Relaxed point defects in Hg4SeS3 (Pmn21)

Each is one defect in a periodic cell, named by the atoms that it adds and removes. Nearby atoms may have rearranged, and its site needn't be the most stable one. Unless it was free, the lattice is the bulk crystal's, which may come from another functional.

One S vacancy (Hg24S17Se6, charge +2), loosely relaxed in r2SCAN:
47
Lattice="0 7.3398 -6.9211 8.4716 0 -6.9211 -8.4716 -7.3398 -6.9211" pbc="T T T"
Hg 0.014 -1.299 -17.46
Hg 2.191 2.476 -16.743
S -2.12 -2.422 -16.602
Se -0.056 1.185 -16.487
Hg -3.684 0.981 -14.192
Hg -2.122 -2.472 -14.095
Hg 2.052 -1.826 -14.124
Hg -0.577 -6.509 -14.02
Hg 6.388 4.744 -13.988
Hg 4.338 1.201 -13.842
Hg -0.005 1.227 -13.736
S -2.175 -4.857 -13.125
Se -4.287 -1.26 -13.082
S 2.162 2.444 -13.146
S -0.095 -1.265 -13.047
S -2.111 2.488 -13.013
Hg -2.099 -4.811 -10.59
Hg 2.185 2.488 -10.599
Hg 0.002 -1.244 -10.471
Hg 6.297 2.478 -10.493
Hg 4.248 6.13 -10.504
Hg -6.259 -4.846 -10.389
Hg -4.219 -1.148 -10.424
Hg -2.112 2.523 -10.426
Hg 4.247 -1.134 -10.279
S -4.169 -6.099 -9.686
S -2.133 -2.429 -9.682
S 2.14 4.909 -9.694
S -6.334 -2.402 -9.63
S 2.108 -2.391 -9.593
Se 0.037 1.244 -9.589
S 4.22 1.3 -9.584
S -2.124 4.931 -9.613
S -4.158 1.236 -9.548
Hg -2.042 -2.51 -7.18
Hg 2.066 4.775 -7.2
Hg 2.054 -2.399 -6.98
Hg 4.082 1.35 -7.02
Hg 0.04 1.144 -6.92
Se 4.278 -1.192 -6.219
S 0.019 5.989 -6.162
Se -4.178 -1.311 -6.062
S -0.054 -1.277 -6.144
S -2.063 2.406 -6.124
S 2.056 2.489 -6.044
Hg 0.005 -1.29 -3.59
Se 0.01 1.229 -2.696

One S vacancy (Hg24S17Se6, charge -2), loosely relaxed in r2SCAN:
47
Lattice="0 7.3398 -6.9211 8.4716 0 -6.9211 -8.4716 -7.3398 -6.9211" pbc="T T T"
Hg 0.032 -1.184 -17.456
Hg 2.063 2.406 -17.344
S -2.117 -2.394 -16.595
Se -0.016 1.15 -16.17
Hg -1.291 -2.542 -13.983
Hg 1.399 -2.473 -13.98
Hg 4.152 1.187 -13.956
Hg 6.364 4.835 -13.957
Hg -0.004 -6.237 -13.821
Hg -4.223 1.293 -13.779
Hg 0.008 0.567 -13.265
Se -3.841 -1.307 -13.241
S -2.053 2.47 -13.106
S 2.057 2.455 -13.133
S -2.079 -4.984 -12.979
Hg 0.058 -0.928 -10.992
Hg 2.17 2.578 -10.589
Hg -6.249 -4.77 -10.479
Hg -4.117 -1.257 -10.545
Hg 4.125 -1.2 -10.464
Hg -2.183 2.534 -10.549
Hg 6.263 2.543 -10.507
Hg -2.066 -4.858 -10.385
Hg 4.291 6.251 -10.406
S -6.277 -2.361 -9.68
S -1.941 -2.355 -9.696
S 1.925 -2.392 -9.747
S -4.237 1.234 -9.644
S 4.195 1.263 -9.618
S 2.145 4.989 -9.615
S -4.226 -6.025 -9.529
Se -0.002 1.434 -9.474
Hg 1.902 -2.498 -7.182
Hg -2.278 -2.48 -7.141
Hg 4.299 1.273 -7.015
Hg 2.319 4.897 -7.021
Hg 0.019 1.196 -6.84
Se -4.568 -1.36 -6.239
Se 4.141 -1.271 -6.19
S -2.185 2.393 -6.162
S 0.074 5.969 -6.196
S -6.378 -4.966 -6.097
S -0.131 -1.266 -6.143
S 2.162 2.455 -6.134
Hg -0.012 -1.255 -3.558
S -2.203 -2.361 -2.705
Se -0.002 1.281 -2.686

One S vacancy (Hg24S17Se6, charge -1, atomic moments summing to 0.7 μB), relaxed in r2SCAN:
47
Lattice="0 7.3398 -6.9211 8.4716 0 -6.9211 -8.4716 -7.3398 -6.9211" pbc="T T T"
Hg 0.019 -1.186 -17.487
Hg 2.07 2.419 -17.373
S -2.078 -2.406 -16.511
Se -0.016 1.158 -16.227
Hg 6.349 4.838 -13.954
Hg -1.406 -2.389 -13.875
Hg 1.46 -2.348 -13.893
Hg 4.174 1.208 -13.944
Hg -0.004 -6.231 -13.846
Hg -4.268 1.355 -13.82
Hg 0.01 0.458 -13.389
Se -3.944 -1.24 -13.18
S -2.026 2.381 -13.116
S 2.015 2.376 -13.137
S -2.046 -4.874 -13.02
Hg 0.028 -1.006 -10.912
Hg -2.219 2.54 -10.57
Hg 2.201 2.563 -10.598
Hg -6.269 -4.779 -10.467
Hg -4.185 -1.238 -10.474
Hg 4.165 -1.182 -10.453
Hg 6.291 2.547 -10.512
Hg -2.077 -4.87 -10.418
Hg 4.32 6.22 -10.377
S -1.99 -2.373 -9.703
S 1.97 -2.398 -9.736
S -4.225 -6.033 -9.552
S -6.344 -2.379 -9.601
S -4.254 1.246 -9.633
S 4.221 1.267 -9.611
Se -0.008 1.362 -9.573
S -2.179 4.949 -9.627
S 2.157 4.955 -9.625
Hg 1.931 -2.533 -7.16
Hg -2.203 -2.538 -7.126
Hg 4.317 1.311 -7.013
Hg 2.285 4.866 -7.041
Hg 0.031 1.166 -6.904
Se -4.486 -1.357 -6.228
S -0.099 -1.284 -6.152
Se 4.156 -1.244 -6.173
S -2.148 2.394 -6.173
S 0.062 5.999 -6.205
S -6.425 -4.852 -6.13
S 2.149 2.448 -6.134
Hg 0.003 -1.272 -3.565
Se -0.002 1.253 -2.698

One Se vacancy (Hg24S18Se5, charge +2), relaxed in r2SCAN:
47
Lattice="0 7.3398 -6.9211 8.4716 0 -6.9211 -8.4716 -7.3398 -6.9211" pbc="T T T"
Hg 0.03 -1.898 -17.559
S -2.173 -2.405 -16.563
Hg -2.107 -2.466 -14.023
Hg 2.104 -2.439 -14.038
Hg -4.198 1.252 -13.976
Hg 6.407 4.793 -14.039
Hg 4.258 1.248 -13.86
Hg 0.018 -6.229 -13.782
Hg -0.016 1.153 -13.285
S -2.103 -4.901 -13.134
S -0.006 -1.325 -13.091
Se -4.259 -1.245 -13.11
S 2.118 2.439 -13.081
S -2.134 2.437 -13.027
Hg -2.62 -4.518 -10.753
Hg 2.641 -4.543 -10.755
Hg 0.009 -1.341 -10.512
Hg -4.16 -1.069 -10.487
Hg 6.268 2.476 -10.514
Hg 2.164 2.558 -10.492
Hg 4.21 6.203 -10.532
Hg -6.344 -4.93 -10.449
Hg -2.156 2.498 -10.402
Hg 4.241 -1.092 -10.345
S -6.254 -2.429 -9.652
S -4.204 -6.081 -9.614
S -2.134 -2.404 -9.56
S 2.125 -2.418 -9.582
Se 0.008 1.195 -9.621
S 4.209 1.31 -9.592
S -2.138 4.935 -9.65
S 2.147 4.956 -9.626
S -4.273 1.276 -9.539
Hg 2.057 4.778 -7.099
Hg -2.052 -2.478 -6.976
Hg 2.036 -2.471 -7.002
Hg 4.179 1.292 -7.028
Hg 0.008 1.166 -6.937
S -6.347 -4.889 -6.224
Se 4.259 -1.236 -6.225
S 0 6.023 -6.155
Se -4.239 -1.256 -6.104
S -0.003 -1.253 -6.117
S -2.093 2.425 -6.144
S 2.093 2.432 -6.101
Hg 0.015 -1.252 -3.549
Se -0.049 1.244 -2.612

One Se vacancy (Hg24S18Se5, charge -2), loosely relaxed in r2SCAN:
47
Lattice="0 7.3398 -6.9211 8.4716 0 -6.9211 -8.4716 -7.3398 -6.9211" pbc="T T T"
Hg 2.679 2.644 -17.609
Hg -0.3 -0.543 -17.304
S -2.152 -2.422 -16.463
Hg -0.183 1.363 -14.653
Hg 1.983 -2.405 -14.001
Hg -4.247 1.344 -14.006
Hg -0.138 -6.264 -13.906
Hg -1.975 -2.587 -13.895
Hg 6.462 4.902 -13.906
Hg 4.175 1.364 -13.846
S 1.95 2.349 -13.175
Se -4.188 -1.213 -13.078
S -0.027 -1.094 -13.147
S -2.173 2.438 -13.003
S -2.05 -4.925 -12.854
Hg -0.12 -1.381 -10.621
Hg 2.162 2.437 -10.638
Hg -6.318 -4.644 -10.461
Hg -2.144 2.448 -10.463
Hg 6.299 2.551 -10.474
Hg -4.212 -1.448 -10.396
Hg 4.244 -1.122 -10.364
Hg 4.203 6.189 -10.262
Hg -1.613 -5.423 -10.17
S -4.235 -5.997 -9.657
S -2.096 -2.745 -9.653
S -6.552 -2.235 -9.661
S 2.102 -2.472 -9.643
S -4.22 1.087 -9.555
Se 0.004 1.125 -9.606
S -2.154 4.895 -9.571
S 2.079 4.851 -9.639
S 4.222 1.281 -9.541
Hg -2.099 -2.543 -7.071
Hg 2.095 4.892 -7.062
Hg 2.115 -2.563 -7.016
Hg 0.029 1.167 -6.926
Hg 4.305 1.317 -6.918
S -6.421 -4.872 -6.191
S -0.005 -1.291 -6.172
Se -4.24 -1.222 -6.145
Se 4.232 -1.236 -6.088
S -2.101 2.431 -6.137
S 2.12 2.458 -6.123
S 0.053 6.056 -6.058
Hg -0.025 -1.311 -3.591
Se 0.016 1.234 -2.718

One Hg vacancy (Hg23S18Se6, charge -2), relaxed in r2SCAN:
47
Lattice="0 7.3398 -6.9211 8.4716 0 -6.9211 -8.4716 -7.3398 -6.9211" pbc="T T T"
Hg 0.001 -1.31 -17.556
Hg 2.156 2.473 -17.588
Se -0.021 1.227 -16.562
S -2.116 -2.441 -16.533
Hg 2.051 -2.633 -13.966
Hg 4.215 1.292 -13.962
Hg -2.107 -2.644 -13.94
Hg -0.007 1.119 -13.924
Hg -4.348 1.383 -13.926
Hg 6.522 4.9 -13.906
S -1.932 -5.015 -13.144
S -0.011 -1.292 -13.081
Se -4.219 -1.211 -13.114
S -2.105 2.414 -13.084
S 2.083 2.434 -13.067
Hg -2.208 -4.856 -10.66
Hg -6.458 -4.93 -10.499
Hg 0.012 -1.309 -10.522
Hg 6.5 2.419 -10.48
Hg -2.169 2.519 -10.516
Hg 2.205 2.529 -10.491
Hg -4.243 -1.19 -10.438
Hg 4.257 -1.151 -10.358
Hg 4.257 6.179 -10.363
S -4.25 -6.049 -9.61
S 2.129 -2.461 -9.616
S -6.355 -2.44 -9.625
S -2.128 -2.447 -9.611
Se -0.001 1.219 -9.624
S -4.25 1.27 -9.617
S 4.261 1.29 -9.606
S -2.112 4.914 -9.599
S 2.112 4.923 -9.594
Hg -2.092 -2.496 -7.037
Hg 2.08 -2.474 -7.044
Hg 4.355 1.377 -6.985
Hg 1.956 4.891 -6.972
Hg -0.002 1.162 -6.932
S -6.526 -5 -6.233
S 2.118 2.422 -6.161
S 0.002 6.253 -6.212
S -0.012 -1.274 -6.1
Se -4.27 -1.23 -6.139
Se 4.245 -1.218 -6.149
S -2.116 2.424 -6.144
Hg 0.015 -1.072 -3.498
Se 0.01 1.259 -2.337

One interstitial S atom (Hg24S19Se6, charge -2), relaxed in r2SCAN:
49
Lattice="0 7.3398 -6.9211 8.4716 0 -6.9211 -8.4716 -7.3398 -6.9211" pbc="T T T"
Hg 2.243 1.839 -17.421
Hg 0.08 -1.496 -17.32
Se 0.006 1.072 -16.345
S 0.1 -3.122 -14.88
Hg 4.282 1.487 -14.097
Hg -2.09 -2.467 -14.028
Hg 2.038 -2.192 -13.866
Hg 0.078 -5.864 -13.833
Hg -4.078 1.219 -13.819
Hg 6.385 4.9 -13.771
Hg 0.289 1.018 -13.706
Se -4.287 -1.379 -13.294
S -2.051 2.546 -13.103
S 2.188 2.534 -13.043
S -2.171 -5.044 -12.888
Se 4.06 -1.04 -12.9
S -0.927 -0.597 -12.322
Hg 0.56 -1.626 -10.805
Hg -3.731 -1.416 -10.71
Hg -1.943 2.383 -10.578
Hg 4.029 6.289 -10.602
Hg -6.29 -4.659 -10.36
Hg 2.158 2.48 -10.423
Hg 6.436 2.549 -10.373
Hg -2.203 -4.924 -10.345
Hg 4.293 -1.217 -10.092
S 6.134 4.991 -10.023
S -5.983 -2.25 -9.864
S 2.262 -2.75 -9.581
S -3.999 1.067 -9.631
S 4.282 1.256 -9.583
S 2.05 4.903 -9.626
S -4.307 -6.109 -9.518
S -1.881 -2.552 -9.497
Se 0.121 1.105 -9.52
S -2.126 4.776 -9.505
Hg -2.518 -2.479 -7.066
Hg 1.682 -2.398 -7.086
Hg 1.791 4.781 -7.054
Hg 4.227 1.33 -7.002
Hg 0.007 1.267 -6.923
Se 4.018 -1.265 -6.327
S -0.276 -1.226 -6.141
S -2.112 2.444 -6.092
S 2.102 2.444 -6.074
S -0.047 6.193 -6.119
S -6.174 -5.005 -6.01
Hg -0.101 -1.362 -3.601
Se 0.062 1.159 -2.707

One interstitial S atom (Hg24S19Se6, charge -1, atomic moments summing to 0.7 μB), loosely relaxed in r2SCAN:
49
Lattice="0 7.3398 -6.9211 8.4716 0 -6.9211 -8.4716 -7.3398 -6.9211" pbc="T T T"
Hg -0.031 -1.368 -17.394
Hg 2.226 1.979 -17.419
Se -0.042 1.136 -16.407
S 0.334 -2.846 -14.972
Hg -1.995 -2.441 -14.05
Hg 4.248 1.455 -13.955
Hg 0.117 -5.864 -13.884
Hg -4.206 1.106 -13.855
Hg 6.426 4.885 -13.859
Hg 2.232 -2.147 -13.791
Hg 0.144 1.043 -13.77
Se -4.281 -1.437 -13.166
S -2.145 2.439 -13.072
S -2.119 -4.93 -13.011
S 2.113 2.474 -13.021
S -0.974 -0.687 -12.399
Hg 0.465 -1.585 -10.697
Hg -2.23 -4.9 -10.454
Hg -6.257 -4.839 -10.521
Hg -3.847 -1.276 -10.516
Hg -2.05 2.438 -10.544
Hg 6.344 2.489 -10.451
Hg 4.04 6.186 -10.507
Hg 2.093 2.461 -10.416
Hg 4.25 -1.221 -10.112
S -6.107 -2.383 -10.027
S 6.108 4.919 -9.78
S 2.24 -2.714 -9.552
Se 0.021 1.082 -9.567
S 4.236 1.247 -9.601
S 2.036 4.878 -9.578
S -4.27 -6.141 -9.549
S -1.925 -2.546 -9.531
S -4.078 1.13 -9.549
S -2.126 4.816 -9.533
Hg -2.268 -2.579 -7.045
Hg 1.865 -2.422 -7.005
Hg 0 1.165 -6.955
Hg 4.26 1.336 -7.022
Hg 1.859 4.841 -6.984
Se 4.136 -1.231 -6.244
S 2.092 2.401 -6.182
S -0.167 -1.266 -6.112
S -2.077 2.445 -6.115
S -0.065 6.216 -6.13
S -6.199 -4.951 -6.028
Se -4.196 -1.074 -5.958
Hg -0.06 -1.315 -3.556
Se 0.027 1.187 -2.712

One interstitial Se atom (Hg24S18Se7, charge -2), relaxed in r2SCAN:
49
Lattice="0 7.3398 -6.9211 8.4716 0 -6.9211 -8.4716 -7.3398 -6.9211" pbc="T T T"
Hg -0.013 -1.229 -17.46
S -2.145 -2.398 -16.623
Se 0.037 1.278 -16.618
Hg 1.878 -2.517 -14.299
Hg 3.978 1.784 -14.309
Hg -2.343 -2.379 -14.07
Hg -0.086 -6.083 -13.88
Hg 0.197 1.119 -13.93
Hg -4.234 1.225 -13.775
Hg 6.251 5.004 -13.837
S -0.196 -1.287 -13.396
S -2.15 -4.804 -13.06
S -2.038 2.375 -13.074
S 1.981 2.53 -12.876
Se -4.347 -1.245 -12.845
Se 2.447 -1.117 -11.662
Hg 2.093 -4.53 -10.625
Hg 6.106 2.575 -10.591
Hg -6.344 -4.902 -10.489
Hg -2.221 -4.877 -10.497
Hg 0.287 -1.777 -10.514
Hg 2.198 1.698 -10.534
Hg -2.021 2.514 -10.464
Hg 4.522 -1.432 -10.265
Hg 4.162 6.233 -10.337
Hg -3.955 -1.152 -10.002
S -6.338 -2.43 -9.907
S -4.227 1.349 -9.944
S -1.83 -2.53 -9.57
S 2.256 4.679 -9.601
S -4.271 -6.036 -9.484
Se -0.117 0.993 -9.525
S -1.857 4.907 -9.532
S 4.377 1.2 -9.419
S 3.027 -3.162 -8.726
Hg 1.514 -2.206 -7.17
Se -4.203 -1.043 -7.199
Hg 2.055 4.931 -7.109
Hg 4.191 1.317 -6.869
Hg -0.104 1.354 -6.946
Hg -2.239 -2.61 -6.823
S -6.409 -4.823 -6.219
S -2.262 2.518 -6.196
S -0.039 6.147 -6.209
Se 4.072 -1.177 -6.05
S 2.034 2.485 -6.132
S -0.205 -1.111 -5.941
Hg 0.371 -1.232 -3.377
Se -0.1 1.284 -2.719

One interstitial Se atom (Hg24S18Se7, charge -1, atomic moments summing to 0.7 μB), loosely relaxed in r2SCAN:
49
Lattice="0 7.3398 -6.9211 8.4716 0 -6.9211 -8.4716 -7.3398 -6.9211" pbc="T T T"
Hg -0.005 -1.197 -17.47
S -2.104 -2.417 -16.616
Se 0.012 1.302 -16.613
Hg 1.675 -2.641 -14.371
Hg 3.979 1.858 -14.289
Hg -2.327 -2.437 -14.084
Hg 0.142 1.154 -13.941
Hg -0.112 -6.092 -13.838
Hg -4.244 1.238 -13.829
Hg 6.295 4.976 -13.805
S -0.207 -1.277 -13.323
S -2.081 2.393 -13.073
S -2.146 -4.801 -13.004
Se -4.332 -1.233 -12.925
S 1.967 2.555 -12.9
Se 2.762 -1.119 -11.774
Hg 0.293 -1.682 -10.652
Hg 2.012 -4.406 -10.62
Hg 6.233 2.53 -10.594
Hg -6.371 -4.936 -10.549
Hg 2.274 1.809 -10.542
Hg -2.084 2.379 -10.475
Hg -2.256 -4.83 -10.419
Hg 4.199 6.202 -10.325
Hg 4.666 -1.273 -10.077
Hg -4 -1.167 -10.129
S -6.334 -2.453 -9.896
S -4.303 1.295 -9.876
S -1.908 -2.451 -9.552
Se -0.041 0.945 -9.602
S 2.274 4.672 -9.616
S -4.301 -6.052 -9.512
S -1.812 4.773 -9.493
S 4.406 1.261 -9.373
S 3.031 -3.043 -8.796
Hg 1.525 -2.184 -7.147
Hg 2.056 4.917 -7.13
Se -4.355 -1.014 -6.988
Hg -0.104 1.271 -6.989
Hg -2.283 -2.582 -6.889
Hg 4.202 1.317 -6.797
S -6.423 -4.831 -6.189
S -2.232 2.475 -6.205
S 2.011 2.474 -6.169
S -0.008 6.141 -6.196
Se 4.098 -1.192 -6.046
S -0.249 -1.136 -5.943
Hg 0.324 -1.306 -3.38
Se -0.072 1.23 -2.684

One interstitial Hg atom (Hg25S18Se6, charge +2), loosely relaxed in r2SCAN:
49
Lattice="0 7.3398 -6.9211 8.4716 0 -6.9211 -8.4716 -7.3398 -6.9211" pbc="T T T"
Hg 0.079 -1.491 -17.362
Hg 2.427 2.495 -17.268
Se 0.045 1.203 -16.899
S -2.138 -2.45 -16.634
Hg -0.973 1.798 -14.76
Hg -2.388 -2.564 -14.168
Hg 1.999 -2.773 -14.079
Hg -4.381 1.272 -13.954
Hg 4.526 1.287 -13.966
Hg 6.414 4.824 -14.035
Hg 0.054 -6.288 -13.828
S -2.06 -4.897 -13.215
S -0.04 -1.459 -13.047
Se -4.254 -1.208 -13.017
Hg 1.158 0.587 -13.046
S 2.42 2.564 -12.971
S -2.304 2.552 -12.95
Hg -2.327 -4.729 -10.768
Hg -6.248 -4.942 -10.568
Hg -0.021 -1.55 -10.456
Hg 6.407 2.437 -10.53
Hg -4.141 -1.191 -10.363
Hg 4.316 -1.19 -10.437
Hg 4.228 6.218 -10.432
Hg -1.831 2.402 -10.286
Hg 2.423 2.612 -10.322
Se 0.261 1.061 -9.651
S -2.095 4.856 -9.657
S -4.161 -6.074 -9.577
S -6.255 -2.505 -9.638
S 2.192 -2.457 -9.601
S -4.044 1.224 -9.594
S 4.378 1.2 -9.583
S -2.131 -2.514 -9.498
S 2.163 4.968 -9.531
Hg 1.97 -2.309 -7.1
Hg 0.137 1.144 -6.978
Hg 4.297 1.168 -7.022
Hg 2.041 4.83 -6.965
Hg -2.213 -2.301 -6.894
Se -4.441 -1.193 -6.158
S 2.214 2.405 -6.173
S -0.052 -1.264 -6.082
Se 4.243 -1.313 -6.149
S -1.911 2.438 -6.148
S -0.026 6.01 -6.097
S -6.397 -4.976 -6.007
Hg 0.043 -1.265 -3.505
Se 0.075 1.229 -2.635

S in place of one Hg atom (Hg23S19Se6, charge +2), loosely relaxed in r2SCAN:
48
Lattice="0 7.3398 -6.9211 8.4716 0 -6.9211 -8.4716 -7.3398 -6.9211" pbc="T T T"
Hg 2.061 2.156 -17.485
Hg -0.001 -1.314 -17.327
S -2.205 -2.391 -16.594
Se -0.149 1.225 -16.487
Hg -2.509 -2.847 -14.177
Hg 2.376 -2.801 -14.056
Hg -4.27 1.145 -14.069
Hg 4.27 1.304 -14.02
Hg 6.469 4.795 -13.985
Hg -0.078 -6.265 -13.935
Hg 0.005 1.818 -13.917
S -2.239 2.438 -13.096
S 2.197 2.533 -13.087
S -2.126 -4.984 -13.014
Se -4.234 -1.264 -13.014
S 0.468 -1.326 -12.399
Hg -6.328 -4.867 -10.557
Hg -2.116 2.427 -10.558
Hg 6.277 2.532 -10.565
Hg -2.266 -4.639 -10.473
S 0.513 -1.457 -10.463
Hg 2.111 2.521 -10.495
Hg 4.122 6.214 -10.474
Hg 4.525 -0.988 -10.406
Hg -4.219 -1.165 -10.322
S -4.259 -6.062 -9.665
S 2.178 -2.449 -9.725
S -6.361 -2.446 -9.592
S -2.127 -2.339 -9.581
Se 0.014 1.196 -9.62
S -4.248 1.301 -9.637
S 4.212 1.343 -9.58
S -2.113 4.837 -9.619
S 2.092 4.931 -9.606
Hg -2.191 -2.447 -7.076
Hg 1.993 -2.323 -6.96
Hg 0.011 1.173 -6.968
Hg 4.161 1.257 -6.989
Hg 2.032 4.903 -7.046
S -6.393 -5.052 -6.167
Se 4.268 -1.257 -6.221
S -2.105 2.408 -6.179
S 2.077 2.469 -6.174
Se -4.297 -1.172 -6.119
S -0.101 -1.245 -6.133
S -0.027 6.059 -6.061
Hg -0.009 -1.249 -3.553
Se -0.051 1.268 -2.716

S in place of one Hg atom (Hg23S19Se6, charge +1, atomic moments summing to 0.7 μB), loosely relaxed in r2SCAN:
48
Lattice="0 7.3398 -6.9211 8.4716 0 -6.9211 -8.4716 -7.3398 -6.9211" pbc="T T T"
Hg 2.005 2.033 -17.548
Hg 0.006 -1.292 -17.32
S -2.194 -2.363 -16.514
Se -0.2 1.249 -16.453
Hg -2.452 -2.793 -14.059
Hg -4.202 1.143 -14.115
Hg -0.038 -6.274 -13.99
Hg 4.214 1.25 -14.022
Hg 6.51 4.763 -14.006
Hg 2.224 -2.693 -13.873
Hg 0.032 1.789 -13.865
S -2.093 -5.001 -13.017
S -2.222 2.431 -13.049
S 2.202 2.556 -13.04
Se -4.226 -1.23 -12.95
S 0.395 -1.451 -12.413
Hg -6.367 -4.833 -10.484
Hg -2.314 -4.592 -10.485
S 0.643 -1.817 -10.476
Hg -2.102 2.542 -10.459
Hg 6.226 2.597 -10.548
Hg 4.156 6.167 -10.53
Hg 4.56 -0.848 -10.411
Hg 1.914 2.531 -10.424
Hg -4.299 -1.153 -10.202
S 2.434 -2.606 -9.868
S -4.276 -6.083 -9.699
Se -0.097 1.103 -9.67
S -2.178 -2.302 -9.624
S -4.273 1.331 -9.632
S 4.144 1.431 -9.557
S -2.072 4.956 -9.63
S 2.1 4.96 -9.589
S -6.415 -2.445 -9.484
Hg -2.153 -2.528 -7.147
Hg 2.04 -2.34 -7.067
Hg 0.009 1.3 -7.082
Hg 4.157 1.3 -6.97
Hg 2.072 4.933 -7.025
S -0.048 -1.233 -6.263
Se 4.29 -1.246 -6.259
S -6.363 -5.091 -6.213
S -2.146 2.411 -6.159
Se -4.213 -1.2 -6.109
S 2.073 2.492 -6.127
S -0.016 6.061 -6.048
Hg 0.065 -1.256 -3.724
Se -0.103 1.244 -2.76

Se in place of one Hg atom (Hg23S18Se7, charge +2), relaxed in r2SCAN:
48
Lattice="0 7.3398 -6.9211 8.4716 0 -6.9211 -8.4716 -7.3398 -6.9211" pbc="T T T"
Hg 2.177 1.947 -17.534
Hg -0.028 -1.279 -17.358
S -2.191 -2.368 -16.543
Se -0.095 1.262 -16.523
Hg -2.1 -2.464 -13.985
Hg -4.268 1.218 -14.027
Hg 4.297 1.23 -13.962
Hg 6.552 4.72 -14.031
Hg 0.013 -6.221 -13.924
Hg 2.115 -2.515 -13.87
Hg -0.009 1.097 -13.851
S -2.087 -4.912 -13.157
S 2.132 2.321 -13.172
S -2.125 2.355 -13.125
S -0.001 -1.316 -13.024
Se -4.249 -1.242 -13.029
Hg 2.165 2.507 -10.683
Hg -2.228 -4.846 -10.65
Hg -0.438 -1.066 -10.561
Hg -2.11 2.457 -10.608
Hg 4.148 6.164 -10.458
Hg -6.297 -4.802 -10.43
Hg -4.297 -1.221 -10.35
Hg 6.329 2.581 -10.439
Hg 4.587 -0.957 -10.349
S -4.241 -6.092 -9.655
S -2.197 -2.503 -9.57
S -4.15 1.249 -9.599
Se 0.039 1.265 -9.575
S 4.201 1.36 -9.602
S -2.063 4.853 -9.643
S 2.128 4.852 -9.609
S -6.4 -2.419 -9.517
S 2.206 -2.265 -9.116
Hg 4.162 1.513 -7.05
Hg -2.087 -2.573 -7.005
Se 2.171 -2.354 -7.023
Hg 2.047 4.892 -7.032
Hg -0.005 1.233 -6.891
Se 4.273 -1.167 -6.267
S -6.367 -4.947 -6.162
S -0.021 -1.237 -6.182
Se -4.204 -1.248 -6.06
S -2.127 2.416 -6.099
S 2.064 2.482 -6.088
S -0.028 6.074 -6.1
Hg 0.089 -1.285 -3.592
Se -0.017 1.22 -2.733

Se in place of one Hg atom (Hg23S18Se7, charge +1, atomic moments summing to 0.7 μB), relaxed in r2SCAN:
48
Lattice="0 7.3398 -6.9211 8.4716 0 -6.9211 -8.4716 -7.3398 -6.9211" pbc="T T T"
Hg 0.019 -1.263 -17.376
Hg 2.19 2.131 -17.445
S -2.171 -2.359 -16.566
Se -0.066 1.244 -16.475
Hg 6.606 4.661 -14.061
Hg -2.113 -2.453 -14.004
Hg -4.301 1.227 -14.02
Hg -0.005 -6.203 -13.882
Hg 2.094 -2.511 -13.901
Hg 4.108 1.336 -13.884
Hg 0.034 1.066 -13.769
S -2.093 -4.888 -13.111
S -2.147 2.318 -13.109
S 2.023 2.448 -13.097
S -0.016 -1.359 -12.991
Se -4.252 -1.242 -13.016
Hg -2.189 -4.843 -10.577
Hg 2.187 2.405 -10.62
Hg -2.132 2.461 -10.584
Hg -6.296 -4.817 -10.485
Hg -0.19 -1.137 -10.46
Hg 4.136 6.136 -10.476
Hg 4.422 -1.051 -10.426
Hg 6.343 2.563 -10.445
Hg -4.237 -1.192 -10.328
S -4.245 -6.111 -9.666
S -2.09 4.87 -9.651
S -2.143 -2.481 -9.567
S -6.364 -2.432 -9.55
S 4.248 1.32 -9.583
S 2.129 4.841 -9.62
S 2.263 -2.368 -9.484
S -4.162 1.254 -9.545
Se 0.012 1.272 -9.519
Se 2.263 -2.035 -7.304
Hg 2.076 4.879 -7.063
Hg -2.113 -2.609 -6.991
Hg 4.168 1.527 -7.03
Hg -0.087 1.105 -6.83
Se 4.37 -1.159 -6.345
S -6.378 -4.931 -6.122
S -0.112 -1.292 -6.106
Se -4.229 -1.221 -6.136
S -2.172 2.405 -6.095
S 2.018 2.456 -6.127
S -0.005 6.067 -6.113
Hg 0.063 -1.292 -3.567
Se 0 1.227 -2.695

Hg in place of one S atom (Hg25S17Se6, charge +2), relaxed in r2SCAN:
48
Lattice="0 7.3398 -6.9211 8.4716 0 -6.9211 -8.4716 -7.3398 -6.9211" pbc="T T T"
Hg 0.006 -1.325 -17.44
Hg 2.166 2.465 -16.861
S -2.126 -2.43 -16.577
Se -0.064 1.171 -16.491
Hg -3.797 1.049 -14.165
Hg -2.149 -2.44 -14.061
Hg 2.068 -1.97 -14.103
Hg -0.442 -6.412 -14.006
Hg 6.404 4.786 -13.972
Hg 4.285 1.271 -13.877
Hg 0.015 1.179 -13.761
S -2.155 -4.84 -13.115
Se -4.298 -1.235 -13.057
S 2.133 2.447 -13.114
S -0.075 -1.291 -13.049
S -2.094 2.451 -13.017
Hg -2.121 -4.814 -10.573
Hg 2.182 2.486 -10.556
Hg -6.282 -4.856 -10.471
Hg 0 -1.254 -10.469
Hg 6.281 2.486 -10.511
Hg 4.247 6.13 -10.474
Hg -4.194 -1.174 -10.384
Hg -2.118 2.52 -10.436
Hg 4.261 -1.151 -10.333
S -4.196 -6.093 -9.682
S 2.144 4.905 -9.663
S -6.332 -2.428 -9.638
S -2.118 -2.441 -9.642
S 2.12 -2.401 -9.61
S -4.177 1.236 -9.568
Se 0.024 1.234 -9.592
S 4.227 1.279 -9.599
S -2.121 4.924 -9.604
Hg 2.057 4.782 -7.156
Hg -2.019 -2.524 -7.117
Hg 2.069 -2.428 -7.012
Hg 4.153 1.316 -7.037
Hg 0.016 1.147 -6.92
Hg -6.355 -4.889 -6.159
Se 4.271 -1.205 -6.196
S 0.021 6.026 -6.15
Se -4.173 -1.263 -6.106
S -0.021 -1.276 -6.14
S -2.075 2.419 -6.141
S 2.083 2.458 -6.102
Hg 0.012 -1.317 -3.583
Se 0.003 1.225 -2.723
